Relaxed surfaces of CoMo2As3 (P63/mmc)

Miller indices refer to the conventional cell with roughly a = 3.4 Å, c = 18.5 Å. A slab's termination, or an adsorbate's site, needn't be the most stable one. Unless it was free, the lattice is the bulk crystal's, which may come from another functional.

A (10-16) slab (24 As, 8 Co and 16 Mo atoms), relaxed in RPBE:
48
Lattice="3.4513 0 0 0 25.6827 0 0 0 22.031" pbc="T T F"
As 0 21.11 7.306
As 0 12.378 7.357
As 1.726 16.714 7.518
As 0 8.934 7.642
Co 1.726 10.666 7.744
Mo 0 6.432 7.817
As 0 0.103 7.888
As 1.726 4.516 7.973
Mo 1.726 19.342 8.085
Co 0 23.41 8.093
Mo 1.726 1.959 8.187
Mo 0 14.884 8.184
As 1.726 22.964 9.5
Mo 1.726 8.364 9.634
Co 0 12.49 9.819
As 0 18.557 9.793
Co 1.726 25.265 9.793
As 1.726 14.144 9.862
Mo 0 3.875 9.979
As 1.726 10.898 9.987
Mo 0 21.102 9.959
As 0 6.482 10.227
Mo 1.726 16.685 10.164
As 1.726 1.935 10.618
As 0 25.177 11.413
As 1.726 20.63 11.804
Mo 0 10.427 11.867
As 0 16.214 12.044
Mo 1.726 6.01 12.072
Mo 1.726 23.238 12.052
Co 0 1.847 12.238
As 1.726 8.555 12.238
As 0 12.968 12.169
Co 1.726 14.623 12.212
Mo 0 18.748 12.397
As 0 4.149 12.531
Mo 1.726 12.229 13.847
Mo 0 25.153 13.844
Co 1.726 3.703 13.939
Mo 0 7.771 13.946
As 1.726 1.327 14.143
As 0 22.596 14.058
Mo 1.726 20.681 14.214
Co 0 16.446 14.287
As 1.726 18.179 14.389
As 0 10.399 14.513
As 1.726 6.002 14.725
As 1.726 14.735 14.674

A (10-16) slab with H added as an adsorbate (48 As, 16 Co, 1 H and 32 Mo atoms), relaxed in RPBE with the first 48 atoms held:
97
Lattice="6.9025 0 0 0 25.6827 0 0 0 22.031" pbc="T T F"
As 0 12.378 6.107
As 3.451 12.378 6.107
As 0 21.11 6.056
As 3.451 21.11 6.056
As 1.726 16.714 6.268
As 5.177 16.714 6.268
As 0 8.934 6.392
As 3.451 8.934 6.392
Co 1.726 10.666 6.494
Co 5.177 10.666 6.494
As 0 0.103 6.638
As 3.451 0.103 6.638
Mo 0 6.432 6.567
Mo 3.451 6.432 6.567
As 1.726 4.516 6.723
As 5.177 4.516 6.723
Mo 1.726 19.342 6.835
Mo 5.177 19.342 6.835
Co 0 23.41 6.843
Co 3.451 23.41 6.843
Mo 1.726 1.959 6.937
Mo 5.177 1.959 6.937
Mo 0 14.884 6.934
Mo 3.451 14.884 6.934
As 1.726 22.964 8.25
As 5.177 22.964 8.25
Mo 1.726 8.364 8.384
Mo 5.177 8.364 8.384
As 0 18.557 8.543
As 3.451 18.557 8.543
Co 1.726 25.265 8.543
Co 5.177 25.265 8.543
Co 0 12.49 8.569
Co 3.451 12.49 8.569
As 1.726 14.144 8.612
As 5.177 14.144 8.612
Mo 0 3.875 8.729
Mo 3.451 3.875 8.729
As 1.726 10.898 8.737
As 5.177 10.898 8.737
Mo 0 21.102 8.709
Mo 3.451 21.102 8.709
Mo 1.726 16.685 8.914
Mo 5.177 16.685 8.914
As 0 6.482 8.977
As 3.451 6.482 8.977
As 1.726 1.935 9.368
As 5.177 1.935 9.368
As 0.012 25.186 10.142
As 3.446 25.18 10.15
As 1.732 20.631 10.546
Mo 0.001 10.439 10.618
Mo 3.45 10.438 10.618
As 5.179 20.613 10.55
Mo 1.721 6.025 10.82
Mo 5.177 6.034 10.831
As 0.001 16.203 10.8
As 3.452 16.222 10.785
Mo 1.735 23.225 10.823
As 0 12.98 10.917
As 3.452 12.975 10.915
Mo 5.195 23.241 10.856
Co 0.033 1.868 11.018
Co 3.407 1.853 11.028
As 1.724 8.568 10.975
As 5.176 8.57 10.991
Co 1.733 14.629 10.958
Co 5.171 14.63 10.963
Mo 0.005 18.742 11.145
Mo 3.451 18.753 11.17
As 3.446 4.171 11.269
As 6.894 4.171 11.283
Mo 6.511 25.258 12.548
Mo 1.727 12.244 12.596
Mo 5.175 12.237 12.593
Mo 3.824 25.137 12.554
Co 1.725 3.698 12.674
Co 5.159 3.88 12.732
Mo 0.015 7.817 12.703
Mo 3.433 7.819 12.701
As 1.721 1.292 12.799
As 3.476 22.567 12.834
As 0.035 22.868 12.92
As 5.109 1.607 13.003
Co 3.466 16.434 13.036
Mo 1.356 20.668 12.951
Mo 5.563 20.664 12.958
Co 6.888 16.428 13.05
As 1.734 18.155 13.128
As 5.171 18.167 13.126
As 0.005 10.422 13.268
As 3.446 10.42 13.27
As 1.727 14.747 13.418
As 5.177 14.728 13.426
As 1.725 6.021 13.465
As 5.173 6.111 13.496
H 0.009 20.068 14.101

A (10-16) slab with H added as an adsorbate (48 As, 16 Co, 1 H and 32 Mo atoms), relaxed in RPBE with the first 48 atoms held:
97
Lattice="6.9025 0 0 0 25.6827 0 0 0 22.031" pbc="T T F"
As 0 12.378 6.107
As 3.451 12.378 6.107
As 0 21.11 6.056
As 3.451 21.11 6.056
As 1.726 16.714 6.268
As 5.177 16.714 6.268
As 0 8.934 6.392
As 3.451 8.934 6.392
Co 1.726 10.666 6.494
Co 5.177 10.666 6.494
As 0 0.103 6.638
As 3.451 0.103 6.638
Mo 0 6.432 6.567
Mo 3.451 6.432 6.567
As 1.726 4.516 6.723
As 5.177 4.516 6.723
Mo 1.726 19.342 6.835
Mo 5.177 19.342 6.835
Co 0 23.41 6.843
Co 3.451 23.41 6.843
Mo 1.726 1.959 6.937
Mo 5.177 1.959 6.937
Mo 0 14.884 6.934
Mo 3.451 14.884 6.934
As 1.726 22.964 8.25
As 5.177 22.964 8.25
Mo 1.726 8.364 8.384
Mo 5.177 8.364 8.384
As 0 18.557 8.543
As 3.451 18.557 8.543
Co 1.726 25.265 8.543
Co 5.177 25.265 8.543
Co 0 12.49 8.569
Co 3.451 12.49 8.569
As 1.726 14.144 8.612
As 5.177 14.144 8.612
Mo 0 3.875 8.729
Mo 3.451 3.875 8.729
As 1.726 10.898 8.737
As 5.177 10.898 8.737
Mo 0 21.102 8.709
Mo 3.451 21.102 8.709
Mo 1.726 16.685 8.914
Mo 5.177 16.685 8.914
As 0 6.482 8.977
As 3.451 6.482 8.977
As 1.726 1.935 9.368
As 5.177 1.935 9.368
As 3.468 25.173 10.135
As 6.901 25.17 10.148
Mo 6.9 10.446 10.618
Mo 3.448 10.45 10.619
As 1.72 20.612 10.553
As 5.192 20.63 10.55
Mo 1.749 6.031 10.845
Mo 5.133 6.026 10.835
As 3.454 16.197 10.807
As 6.901 16.219 10.793
Mo 5.175 23.236 10.834
As 0 12.979 10.912
As 3.45 12.989 10.913
Mo 1.771 23.255 10.87
Co 3.499 1.832 11.001
Co 6.857 1.873 11.016
As 1.726 8.573 10.981
As 5.166 8.574 10.969
Co 1.718 14.632 10.961
Co 5.185 14.629 10.951
Mo 0 18.73 11.149
Mo 3.457 18.741 11.141
As 6.881 4.209 11.17
As 3.428 4.133 11.471
Mo 0.365 25.175 12.549
Mo 3.067 25.301 12.544
Mo 1.724 12.256 12.593
Mo 5.175 12.266 12.597
Mo 3.454 7.856 12.708
Mo 6.88 7.878 12.697
As 5.211 1.342 12.787
Co 5.402 3.796 12.796
Co 1.44 3.95 12.839
As 0.036 22.636 12.829
As 1.674 1.656 12.897
Mo 2.21 20.674 12.935
Mo 4.708 20.667 12.93
Co 3.415 16.431 13.049
Co 0.028 16.462 13.044
As 3.494 22.924 12.972
As 1.733 18.206 13.144
As 5.166 18.173 13.146
As 3.454 10.449 13.27
As 6.895 10.449 13.274
As 1.721 14.736 13.431
As 5.177 14.771 13.412
As 5.187 6.116 13.477
As 1.69 6.183 13.511
H 6.863 3.823 13.693

A (10-16) slab with H added as an adsorbate (48 As, 16 Co, 1 H and 32 Mo atoms), relaxed in RPBE with the first 48 atoms held:
97
Lattice="6.9025 0 0 0 25.6827 0 0 0 22.031" pbc="T T F"
As 0 12.378 6.107
As 3.451 12.378 6.107
As 0 21.11 6.056
As 3.451 21.11 6.056
As 1.726 16.714 6.268
As 5.177 16.714 6.268
As 0 8.934 6.392
As 3.451 8.934 6.392
Co 1.726 10.666 6.494
Co 5.177 10.666 6.494
As 0 0.103 6.638
As 3.451 0.103 6.638
Mo 0 6.432 6.567
Mo 3.451 6.432 6.567
As 1.726 4.516 6.723
As 5.177 4.516 6.723
Mo 1.726 19.342 6.835
Mo 5.177 19.342 6.835
Co 0 23.41 6.843
Co 3.451 23.41 6.843
Mo 1.726 1.959 6.937
Mo 5.177 1.959 6.937
Mo 0 14.884 6.934
Mo 3.451 14.884 6.934
As 1.726 22.964 8.25
As 5.177 22.964 8.25
Mo 1.726 8.364 8.384
Mo 5.177 8.364 8.384
As 0 18.557 8.543
As 3.451 18.557 8.543
Co 1.726 25.265 8.543
Co 5.177 25.265 8.543
Co 0 12.49 8.569
Co 3.451 12.49 8.569
As 1.726 14.144 8.612
As 5.177 14.144 8.612
Mo 0 3.875 8.729
Mo 3.451 3.875 8.729
As 1.726 10.898 8.737
As 5.177 10.898 8.737
Mo 0 21.102 8.709
Mo 3.451 21.102 8.709
Mo 1.726 16.685 8.914
Mo 5.177 16.685 8.914
As 0 6.482 8.977
As 3.451 6.482 8.977
As 1.726 1.935 9.368
As 5.177 1.935 9.368
As 6.893 25.179 10.145
As 3.444 25.16 10.159
Mo 0 10.443 10.619
Mo 3.451 10.441 10.618
As 1.756 20.603 10.557
As 5.17 20.641 10.563
Mo 1.727 6.045 10.833
Mo 5.182 6.036 10.822
As 0.001 16.194 10.8
As 3.448 16.208 10.79
Mo 5.163 23.25 10.837
As 3.452 12.973 10.915
As 6.901 12.98 10.917
Mo 1.683 23.206 10.88
Co 3.484 1.876 11.017
Co 6.873 1.883 11.011
As 1.726 8.577 10.989
As 5.179 8.576 10.973
Co 1.73 14.624 10.953
Co 5.171 14.629 10.96
Mo 3.453 18.721 11.142
Mo 6.889 18.74 11.128
As 0.011 4.182 11.284
As 3.457 4.183 11.27
Mo 1.727 12.251 12.598
Mo 5.174 12.253 12.6
Mo 3.085 25.193 12.566
Mo 0.403 25.317 12.55
Co 5.178 3.724 12.68
Co 1.747 3.914 12.74
Mo 3.469 7.834 12.701
Mo 6.886 7.832 12.703
As 5.171 1.321 12.8
As 3.414 22.669 12.843
As 1.801 1.656 13.028
Co 6.89 16.433 13.042
Co 3.454 16.454 13.039
Mo 1.138 20.697 13.002
Mo 5.582 20.687 12.96
As 6.827 22.959 12.951
As 1.704 18.173 13.068
As 5.176 18.188 13.14
As 3.455 10.431 13.271
As 6.899 10.433 13.268
As 5.17 14.747 13.423
As 1.722 14.751 13.415
As 5.177 6.04 13.468
As 1.73 6.136 13.501
H 1.514 20.386 14.673

A (10-16) slab with Cl added as an adsorbate (48 As, 1 Cl, 16 Co and 32 Mo atoms), relaxed in RPBE with the first 48 atoms held:
97
Lattice="6.9025 0 0 0 25.6827 0 0 0 22.031" pbc="T T F"
As 0 12.378 6.107
As 3.451 12.378 6.107
As 0 21.11 6.056
As 3.451 21.11 6.056
As 1.726 16.714 6.268
As 5.177 16.714 6.268
As 0 8.934 6.392
As 3.451 8.934 6.392
Co 1.726 10.666 6.494
Co 5.177 10.666 6.494
As 0 0.103 6.638
As 3.451 0.103 6.638
Mo 0 6.432 6.567
Mo 3.451 6.432 6.567
As 1.726 4.516 6.723
As 5.177 4.516 6.723
Mo 1.726 19.342 6.835
Mo 5.177 19.342 6.835
Co 0 23.41 6.843
Co 3.451 23.41 6.843
Mo 1.726 1.959 6.937
Mo 5.177 1.959 6.937
Mo 0 14.884 6.934
Mo 3.451 14.884 6.934
As 1.726 22.964 8.25
As 5.177 22.964 8.25
Mo 1.726 8.364 8.384
Mo 5.177 8.364 8.384
As 0 18.557 8.543
As 3.451 18.557 8.543
Co 1.726 25.265 8.543
Co 5.177 25.265 8.543
Co 0 12.49 8.569
Co 3.451 12.49 8.569
As 1.726 14.144 8.612
As 5.177 14.144 8.612
Mo 0 3.875 8.729
Mo 3.451 3.875 8.729
As 1.726 10.898 8.737
As 5.177 10.898 8.737
Mo 0 21.102 8.709
Mo 3.451 21.102 8.709
Mo 1.726 16.685 8.914
Mo 5.177 16.685 8.914
As 0 6.482 8.977
As 3.451 6.482 8.977
As 1.726 1.935 9.368
As 5.177 1.935 9.368
As 0.016 25.189 10.143
As 3.451 25.168 10.151
Mo 0.003 10.441 10.618
Mo 3.446 10.44 10.618
As 1.74 20.617 10.601
As 5.177 20.616 10.558
Mo 1.72 6.032 10.821
Mo 5.175 6.045 10.833
As 0.009 16.187 10.791
As 3.444 16.205 10.786
Mo 1.728 23.212 10.85
Mo 5.223 23.266 10.837
As 3.457 12.971 10.914
As 6.897 12.977 10.916
Co 1.732 14.613 10.936
Co 0.037 1.879 11.014
Co 3.411 1.87 11.017
As 1.724 8.573 10.969
As 5.176 8.577 10.991
Co 5.174 14.636 10.979
Mo 3.449 18.718 11.142
Mo 6.9 18.734 11.124
As 3.447 4.181 11.27
As 6.89 4.181 11.283
Mo 5.174 12.23 12.594
Mo 1.727 12.258 12.596
Mo 3.816 25.202 12.56
Mo 6.503 25.322 12.551
Co 1.724 3.724 12.678
Co 5.157 3.923 12.745
Mo 0.019 7.831 12.701
Mo 3.429 7.832 12.699
As 1.735 1.323 12.816
As 3.554 22.679 12.817
Mo 5.621 20.698 12.946
As 0.009 22.949 12.92
As 5.106 1.663 13.014
Co 3.549 16.438 13.032
Co 6.768 16.416 13.027
As 1.695 18.081 13.066
As 5.167 18.233 13.138
Mo 1.175 20.656 13.09
As 0.012 10.427 13.27
As 3.437 10.424 13.273
As 1.714 14.798 13.386
As 1.725 6.035 13.466
As 5.173 6.142 13.504
As 5.158 14.677 13.458
Cl 1.574 20.756 15.408

A (10-16) slab with Cl added as an adsorbate (48 As, 1 Cl, 16 Co and 32 Mo atoms), relaxed in RPBE with the first 48 atoms held:
97
Lattice="6.9025 0 0 0 25.6827 0 0 0 22.031" pbc="T T F"
As 0 12.378 6.107
As 3.451 12.378 6.107
As 0 21.11 6.056
As 3.451 21.11 6.056
As 1.726 16.714 6.268
As 5.177 16.714 6.268
As 0 8.934 6.392
As 3.451 8.934 6.392
Co 1.726 10.666 6.494
Co 5.177 10.666 6.494
As 0 0.103 6.638
As 3.451 0.103 6.638
Mo 0 6.432 6.567
Mo 3.451 6.432 6.567
As 1.726 4.516 6.723
As 5.177 4.516 6.723
Mo 1.726 19.342 6.835
Mo 5.177 19.342 6.835
Co 0 23.41 6.843
Co 3.451 23.41 6.843
Mo 1.726 1.959 6.937
Mo 5.177 1.959 6.937
Mo 0 14.884 6.934
Mo 3.451 14.884 6.934
As 1.726 22.964 8.25
As 5.177 22.964 8.25
Mo 1.726 8.364 8.384
Mo 5.177 8.364 8.384
As 0 18.557 8.543
As 3.451 18.557 8.543
Co 1.726 25.265 8.543
Co 5.177 25.265 8.543
Co 0 12.49 8.569
Co 3.451 12.49 8.569
As 1.726 14.144 8.612
As 5.177 14.144 8.612
Mo 0 3.875 8.729
Mo 3.451 3.875 8.729
As 1.726 10.898 8.737
As 5.177 10.898 8.737
Mo 0 21.102 8.709
Mo 3.451 21.102 8.709
Mo 1.726 16.685 8.914
Mo 5.177 16.685 8.914
As 0 6.482 8.977
As 3.451 6.482 8.977
As 1.726 1.935 9.368
As 5.177 1.935 9.368
As 0 25.168 10.164
As 3.451 25.224 10.152
Mo 0 10.427 10.616
Mo 3.451 10.428 10.617
As 1.72 20.639 10.563
As 5.182 20.639 10.563
Mo 1.717 6.016 10.822
Mo 5.186 6.016 10.822
As 0 16.214 10.793
As 3.451 16.217 10.779
Mo 1.784 23.236 10.797
Mo 5.118 23.236 10.797
As 0 12.97 10.919
As 3.451 12.97 10.918
Co 0 1.847 10.98
Co 3.451 1.862 10.997
As 1.725 8.558 10.988
As 5.177 8.558 10.988
Co 1.726 14.626 10.963
Co 5.176 14.626 10.963
Mo 0 18.755 11.156
Mo 3.451 18.772 11.158
As 0 4.146 11.289
As 3.451 4.167 11.271
Mo 1.726 12.227 12.596
Mo 5.177 12.227 12.596
Mo 3.451 25.107 12.58
Mo 0 25.235 12.602
Co 1.741 3.715 12.688
Co 5.161 3.715 12.688
Mo 0 7.774 12.699
Mo 3.451 7.774 12.696
As 0 22.742 12.686
As 1.76 1.345 12.889
As 5.143 1.345 12.889
As 3.451 22.507 12.851
Co 0 16.437 13.038
Co 3.451 16.418 13.02
Mo 1.556 20.668 13.023
Mo 5.347 20.668 13.023
As 1.748 18.147 13.1
As 5.155 18.147 13.1
As 0 10.401 13.262
As 3.451 10.398 13.262
As 1.723 14.725 13.422
As 5.18 14.725 13.422
As 1.726 6.009 13.478
As 5.176 6.009 13.478
Cl 0 20.482 14.987

A (10-16) slab (48 As, 16 Co and 32 Mo atoms), relaxed in RPBE with the first 48 atoms held:
96
Lattice="6.9025 0 0 0 25.6827 0 0 0 22.031" pbc="T T F"
As 0 12.378 6.107
As 3.451 12.378 6.107
As 0 21.11 6.056
As 3.451 21.11 6.056
As 1.726 16.714 6.268
As 5.177 16.714 6.268
As 0 8.934 6.392
As 3.451 8.934 6.392
Co 1.726 10.666 6.494
Co 5.177 10.666 6.494
As 0 0.103 6.638
As 3.451 0.103 6.638
Mo 0 6.432 6.567
Mo 3.451 6.432 6.567
As 1.726 4.516 6.723
As 5.177 4.516 6.723
Mo 1.726 19.342 6.835
Mo 5.177 19.342 6.835
Co 0 23.41 6.843
Co 3.451 23.41 6.843
Mo 1.726 1.959 6.937
Mo 5.177 1.959 6.937
Mo 0 14.884 6.934
Mo 3.451 14.884 6.934
As 1.726 22.964 8.25
As 5.177 22.964 8.25
Mo 1.726 8.364 8.384
Mo 5.177 8.364 8.384
As 0 18.557 8.543
As 3.451 18.557 8.543
Co 1.726 25.265 8.543
Co 5.177 25.265 8.543
Co 0 12.49 8.569
Co 3.451 12.49 8.569
As 1.726 14.144 8.612
As 5.177 14.144 8.612
Mo 0 3.875 8.729
Mo 3.451 3.875 8.729
As 1.726 10.898 8.737
As 5.177 10.898 8.737
Mo 0 21.102 8.709
Mo 3.451 21.102 8.709
Mo 1.726 16.685 8.914
Mo 5.177 16.685 8.914
As 0 6.482 8.977
As 3.451 6.482 8.977
As 1.726 1.935 9.368
As 5.177 1.935 9.368
As 0.012 25.189 10.148
As 3.449 25.168 10.153
Mo 0.002 10.443 10.62
Mo 3.448 10.441 10.619
As 1.741 20.629 10.554
As 5.171 20.609 10.552
Mo 1.72 6.03 10.822
Mo 5.176 6.039 10.832
As 0.003 16.192 10.804
As 3.45 16.216 10.791
Mo 1.721 23.235 10.834
As 3.452 12.974 10.914
As 6.901 12.982 10.916
Mo 5.213 23.251 10.859
Co 0.029 1.875 11.009
Co 3.415 1.868 11.013
As 1.723 8.572 10.974
As 5.177 8.574 10.991
Co 1.734 14.624 10.953
Co 5.17 14.629 10.963
Mo 0.006 18.736 11.141
Mo 3.449 18.726 11.148
As 3.445 4.176 11.271
As 6.892 4.175 11.284
Mo 5.175 12.237 12.592
Mo 1.727 12.25 12.596
Mo 3.801 25.18 12.561
Mo 6.511 25.295 12.559
Co 1.724 3.711 12.679
Co 5.157 3.894 12.736
Mo 0.016 7.823 12.703
Mo 3.432 7.825 12.7
As 1.727 1.306 12.803
As 3.484 22.638 12.825
Mo 1.256 20.66 12.934
Mo 5.66 20.667 12.934
As 5.102 1.629 13.03
Co 6.86 16.422 13.047
Co 3.482 16.455 13.042
As 0.036 22.918 12.956
As 1.714 18.163 13.148
As 5.184 18.202 13.144
As 0.007 10.426 13.27
As 3.443 10.425 13.272
As 5.17 14.721 13.431
As 1.724 14.766 13.41
As 1.725 6.03 13.468
As 5.173 6.121 13.498
